Relaxed surfaces of AgZn2InSe4 (I-42m)

Miller indices refer to the conventional cell with roughly a = 5.9 Å, c = 11.8 Å. A slab's termination, or an adsorbate's site, needn't be the most stable one. Unless it was free, the lattice is the bulk crystal's, which may come from another functional.

A (001) slab with O added as an adsorbate (2 Ag, 2 In, 1 O, 8 Se and 4 Zn atoms), relaxed in RPBE with the first 11 atoms held:
17
Lattice="6.0152 0 0 0 6.0152 0 0 0 26.4345" pbc="T T F"
Zn 0 3.008 7.217
Se 1.709 1.48 7.277
Se 4.307 4.535 7.277
Ag 0 0 8.768
In 3.008 3.008 9.042
Se 4.543 1.484 10.573
Se 1.472 4.531 10.573
Zn 3.008 0 11.96
Zn 0 3.008 11.975
Se 1.535 1.523 13.361
Se 4.48 4.492 13.361
In 5.999 0.029 14.896
Ag 3.023 2.987 15.163
Se 4.867 1.741 16.635
Se 1.116 4.317 16.595
Zn 2.736 5.708 17.342
O 4.148 0.661 17.947

A (001) slab with O added as an adsorbate (2 Ag, 2 In, 1 O, 8 Se and 4 Zn atoms), relaxed in RPBE with the first 11 atoms held:
17
Lattice="6.0152 0 0 0 6.0152 0 0 0 26.4345" pbc="T T F"
Zn 0 3.008 7.217
Se 1.709 1.48 7.277
Se 4.307 4.535 7.277
Ag 0 0 8.768
In 3.008 3.008 9.042
Se 4.543 1.484 10.573
Se 1.472 4.531 10.573
Zn 3.008 0 11.96
Zn 0 3.008 11.975
Se 1.535 1.523 13.361
Se 4.48 4.492 13.361
O 1.122 0.474 14.801
Ag 2.857 3.251 15.18
In 5.376 5.53 15.587
Zn 2.3 0.003 16.483
Se 4.12 1.401 16.852
Se 1.024 4.112 17.027

A (001) slab (2 Ag, 2 In, 8 Se and 4 Zn atoms), relaxed in RPBE with the first 11 atoms held:
16
Lattice="6.0152 0 0 0 6.0152 0 0 0 26.4345" pbc="T T F"
Zn 0 3.008 7.217
Se 1.709 1.48 7.277
Se 4.307 4.535 7.277
Ag 0 0 8.768
In 3.008 3.008 9.042
Se 4.543 1.484 10.573
Se 1.472 4.531 10.573
Zn 3.008 0 11.96
Zn 0 3.008 11.975
Se 1.535 1.523 13.361
Se 4.48 4.492 13.361
In 6.011 0.005 14.889
Ag 2.997 3.008 15.173
Zn 3.005 0.004 16.74
Se 4.712 1.53 16.658
Se 1.298 4.497 16.655
